Relaxed structures: Pm-3m TmTl(100) on Pm-3m BaZrO3(100)

5 cells of TmTl(100) on 4 of BaZrO3(100), with [02-1] along [010]; the film is strained by +1.2% and +1.2% in the plane and −2.1% along its normal. The learned potential PET-MAD placed the film on the substrate, for up to three pairs of terminations. DFT then relaxed up to 6 Å on each side of the interface, with the rest of the substrate held and the rest of the film rigid, and the same atoms of each slab alone.

The interface (20 Ba, 60 O, 20 Tl, 20 Tm and 20 Zr atoms), relaxed in r2SCAN+rVV10:
140
Lattice="8.3894 0 0 0 8.3894 0 0 0 48" pbc="T T F"
O 2.089 2.092 6.986
O 6.283 2.092 6.986
O 2.089 6.287 6.986
O 6.283 6.287 6.986
Ba 0.007 0.002 7.136
Ba 4.201 0.002 7.136
Ba 0.007 4.197 7.136
Ba 4.201 4.197 7.136
Zr 2.098 2.097 9.028
Zr 6.293 2.097 9.028
Zr 2.098 6.291 9.028
Zr 6.293 6.291 9.028
O 4.193 2.091 9.054
O 8.388 2.091 9.054
O 2.095 4.192 9.053
O 6.29 4.192 9.053
O 4.193 6.285 9.054
O 8.388 6.285 9.054
O 2.095 8.387 9.053
O 6.29 8.387 9.053
Ba 0 -0.001 11.201
Ba 4.195 -0.001 11.201
O 2.097 2.096 11.178
O 6.292 2.096 11.178
Ba 0 4.194 11.201
Ba 4.195 4.194 11.201
O 2.097 6.29 11.178
O 6.292 6.29 11.178
O 2.097 0 13.268
O 6.292 0 13.268
O 0 2.097 13.268
Zr 2.097 2.097 13.268
O 4.195 2.097 13.268
Zr 6.292 2.097 13.268
O 2.097 4.195 13.268
O 6.292 4.195 13.268
O 0 6.292 13.268
Zr 2.097 6.292 13.268
O 4.195 6.292 13.268
Zr 6.292 6.292 13.268
Ba 0 0 15.365
Ba 4.195 0 15.365
O 2.097 2.097 15.365
O 6.292 2.097 15.365
Ba 0 4.195 15.365
Ba 4.195 4.195 15.365
O 2.097 6.292 15.365
O 6.292 6.292 15.365
O 2.097 0 17.463
O 6.292 0 17.463
O 0 2.097 17.463
Zr 2.097 2.097 17.463
O 4.195 2.097 17.463
Zr 6.292 2.097 17.463
O 2.097 4.195 17.463
O 6.292 4.195 17.463
O 0 6.292 17.463
Zr 2.097 6.292 17.463
O 4.195 6.292 17.463
Zr 6.292 6.292 17.463
Ba 0 0 19.56
Ba 4.195 0 19.56
O 2.097 2.097 19.56
O 6.292 2.097 19.56
Ba 0 4.195 19.56
Ba 4.195 4.195 19.56
O 2.097 6.292 19.56
O 6.292 6.292 19.56
O 6.342 0.003 21.648
O 0.001 2.155 21.642
O 0 6.244 21.635
O 2.041 8.389 21.647
O 4.199 2.048 21.673
Zr 2.102 2.098 21.686
Zr 6.293 2.087 21.656
O 2.151 4.197 21.666
O 6.23 4.198 21.661
Zr 2.087 6.294 21.651
Zr 6.303 6.306 21.663
O 4.194 6.361 21.672
Ba 8.359 4.145 23.649
Ba 4.218 4.232 23.614
Ba 0.063 0.058 23.695
Ba 4.138 8.362 23.687
O 2.081 2.046 23.79
O 6.356 2.068 23.776
O 2.065 6.311 23.77
O 6.343 6.312 23.784
O 4.236 2.755 25.737
O 1.419 4.198 25.808
Zr 6.232 1.999 25.892
O 4.183 5.952 25.862
Zr 2.058 6.208 25.887
Zr 6.393 6.363 25.899
O 0.004 6.953 25.944
O 5.632 8.372 25.898
O 6.647 4.233 25.951
O 8.325 1.734 26.092
Zr 2.242 2.16 26.058
O 2.436 8.374 26.062
Tm 4.63 4.316 27.368
Tm 8.343 3.928 27.503
Tm 0.256 0.091 27.608
Tm 4.13 8.023 27.599
Tl 2.244 5.654 28.804
Tl 5.831 1.849 28.903
Tl 6.441 6.259 29.128
Tm 2.79 2.582 29.326
Tl 8.331 2.518 30.248
Tl 1.58 8.11 30.268
Tm 0.468 5.309 31.306
Tm 3.964 6.559 31.351
Tm 6.909 8.373 31.378
Tm 5.609 3.483 31.546
Tm 2.282 1.783 32.164
Tl 4.738 0.909 33.465
Tl 8.093 2.587 33.465
Tl 3.06 4.265 33.465
Tl 6.415 5.943 33.465
Tl 1.382 7.621 33.465
Tm 7.254 0.07 35.279
Tm 2.221 1.748 35.279
Tm 5.576 3.426 35.279
Tm 0.543 5.104 35.279
Tm 3.899 6.782 35.279
Tl 4.742 0.913 37.204
Tl 8.098 2.591 37.204
Tl 3.064 4.269 37.204
Tl 6.42 5.947 37.204
Tl 1.386 7.625 37.204
Tm 7.255 0.068 39.041
Tm 2.221 1.746 39.041
Tm 5.577 3.424 39.041
Tm 0.544 5.102 39.041
Tm 3.899 6.78 39.041
Tl 4.74 0.903 40.759
Tl 8.096 2.581 40.759
Tl 3.062 4.259 40.759
Tl 6.418 5.937 40.759
Tl 1.385 7.615 40.759

The strained slab of Pm-3m TmTl(100) alone (20 Tl and 20 Tm atoms), relaxed in r2SCAN+rVV10:
40
Lattice="8.3894 0 0 0 8.3894 0 0 0 28" pbc="T T F"
Tm 5.365 6.207 7.387
Tl 2.486 7.157 7.477
Tl 5.996 3.148 8.087
Tm 7.842 0.274 8.342
Tm 0.125 5.349 8.325
Tm 4.447 0.664 9.313
Tm 3.179 4.421 9.583
Tl 0.252 2.705 9.937
Tl 6.2 6.155 10.229
Tl 1.601 7.505 10.337
Tm 5.675 3.311 11.547
Tm 7.329 0.2 11.842
Tm 2.409 1.796 11.854
Tm 0.538 5.095 11.937
Tm 3.947 6.806 12.05
Tl 4.793 0.94 13.703
Tl 8.149 2.618 13.703
Tl 3.115 4.296 13.703
Tl 6.471 5.974 13.703
Tl 1.437 7.651 13.703
Tm 7.31 0.101 15.517
Tm 2.276 1.779 15.517
Tm 5.632 3.457 15.517
Tm 0.598 5.135 15.517
Tm 3.954 6.812 15.517
Tl 4.797 0.944 17.442
Tl 8.153 2.622 17.442
Tl 3.119 4.3 17.442
Tl 6.475 5.978 17.442
Tl 1.442 7.655 17.442
Tm 7.311 0.099 19.278
Tm 2.277 1.777 19.278
Tm 5.633 3.455 19.278
Tm 0.599 5.133 19.278
Tm 3.955 6.81 19.278
Tl 4.796 0.934 20.997
Tl 8.151 2.612 20.997
Tl 3.118 4.29 20.997
Tl 6.473 5.968 20.997
Tl 1.44 7.645 20.997

The interface (20 Ba, 60 O, 20 Tl, 20 Tm and 20 Zr atoms), relaxed in r2SCAN+rVV10:
140
Lattice="8.3894 0 0 0 8.3894 0 0 0 48" pbc="T T F"
O 0.002 2.095 6.84
O 4.197 2.095 6.84
O 2.101 4.192 6.841
O 6.295 4.192 6.841
O 0.002 6.289 6.84
O 4.197 6.289 6.84
O 2.101 8.387 6.841
O 6.295 8.387 6.841
Zr 2.095 2.093 6.868
Zr 6.29 2.093 6.868
Zr 2.095 6.288 6.868
Zr 6.29 6.288 6.868
Ba 4.193 4.192 8.775
Ba 8.387 4.192 8.775
Ba 4.193 8.387 8.775
Ba 8.387 8.387 8.775
O 2.1 2.096 8.85
O 6.294 2.096 8.85
O 2.1 6.29 8.85
O 6.294 6.29 8.85
O 0.001 2.095 10.961
Zr 2.095 2.096 10.97
O 4.196 2.095 10.961
Zr 6.29 2.096 10.97
O 2.1 4.194 10.963
O 6.295 4.194 10.963
O 0.001 6.289 10.961
Zr 2.095 6.291 10.97
O 4.196 6.289 10.961
Zr 6.29 6.291 10.97
O 2.1 8.388 10.963
O 6.295 8.388 10.963
Ba 0 0 13.045
Ba 4.195 0 13.045
O 2.097 2.097 13.045
O 6.292 2.097 13.045
Ba 0 4.195 13.045
Ba 4.195 4.195 13.045
O 2.097 6.292 13.045
O 6.292 6.292 13.045
O 2.097 0 15.143
O 6.292 0 15.143
O 0 2.097 15.143
Zr 2.097 2.097 15.143
O 4.195 2.097 15.143
Zr 6.292 2.097 15.143
O 2.097 4.195 15.143
O 6.292 4.195 15.143
O 0 6.292 15.143
Zr 2.097 6.292 15.143
O 4.195 6.292 15.143
Zr 6.292 6.292 15.143
Ba 0 0 17.24
Ba 4.195 0 17.24
O 2.097 2.097 17.24
O 6.292 2.097 17.24
Ba 0 4.195 17.24
Ba 4.195 4.195 17.24
O 2.097 6.292 17.24
O 6.292 6.292 17.24
O 2.097 0 19.338
O 6.292 0 19.338
O 0 2.097 19.338
Zr 2.097 2.097 19.338
O 4.195 2.097 19.338
Zr 6.292 2.097 19.338
O 2.097 4.195 19.338
O 6.292 4.195 19.338
O 0 6.292 19.338
Zr 2.097 6.292 19.338
O 4.195 6.292 19.338
Zr 6.292 6.292 19.338
Ba 4.194 -0.001 21.405
Ba 8.382 0.001 21.415
O 2.091 2.1 21.434
O 6.318 2.107 21.433
Ba 4.192 4.195 21.417
Ba 8.385 4.191 21.412
O 2.066 6.263 21.436
O 6.291 6.304 21.447
O 6.276 0.011 23.523
O 0.006 2.125 23.537
Zr 2.096 2.095 23.542
O 4.203 2.105 23.47
Zr 6.296 2.119 23.533
O 2.081 4.181 23.546
O 6.276 4.21 23.518
Zr 2.067 6.272 23.529
O 4.171 6.276 23.494
O 2.086 8.371 23.477
Zr 6.282 6.287 23.558
O 8.365 6.27 23.554
Ba 4.171 8.371 25.309
Ba 8.388 0.026 25.472
Ba 4.161 4.204 25.49
Ba 8.382 4.173 25.56
O 2.226 2.006 25.656
O 6.317 2.209 25.653
O 2.061 6.232 25.671
O 6.178 6.321 25.722
Tm 2.634 1.754 27.798
Tm 6.106 2.137 27.78
Tm 2.047 6.211 27.803
Tm 5.873 6.687 27.856
Tl 0.571 3.422 29.039
Tm 0.08 0.312 29.115
Tl 4.195 4.23 29.37
Tl 7.702 5.849 30.1
Tl 2.849 7.781 30.237
Tl 5.749 0.661 30.42
Tm 6.981 3.196 31.62
Tm 3.338 1.984 31.695
Tm 1.862 4.988 31.656
Tm 5.096 6.365 31.806
Tm 0.165 8.218 32.113
Tl 5.997 0.709 33.693
Tl 0.963 2.386 33.693
Tl 4.319 4.064 33.693
Tl 7.675 5.742 33.693
Tl 2.641 7.42 33.693
Tm 3.48 1.547 35.507
Tm 6.836 3.225 35.507
Tm 1.802 4.903 35.507
Tm 5.158 6.581 35.507
Tm 0.124 8.259 35.507
Tl 6.001 0.713 37.432
Tl 0.968 2.39 37.432
Tl 4.323 4.068 37.432
Tl 7.679 5.746 37.432
Tl 2.646 7.424 37.432
Tm 3.481 1.545 39.268
Tm 6.837 3.223 39.268
Tm 1.803 4.901 39.268
Tm 5.159 6.579 39.268
Tm 0.125 8.257 39.268
Tl 6 0.703 40.987
Tl 0.966 2.38 40.987
Tl 4.322 4.058 40.987
Tl 7.678 5.736 40.987
Tl 2.644 7.414 40.987
